Relaxed crystal structures

Sc3PdAl3Ge2 (P-62m), relaxed in r2SCAN:
{"group": "P-62m", "cell": {"a": 6.679, "c": 4.069}, "sites": [["Sc", "3f", 0.4176, 0, 0], ["Pd", "1a", 0, 0, 0], ["Al", "3g", 0.7607, 0, 0.5], ["Ge", "2d", "1/3", "2/3", 0.5]]}

Sc4HfN4 (I4/m), relaxed in LDA:
{"group": "I4/m", "cell": {"a": 7.039, "c": 4.434}, "sites": [["Hf", "2a", 0, 0, 0], ["Sc", "8h", 0.3922, 0.188, 0], ["N", "8h", 0.0977, 0.2949, 0]]}
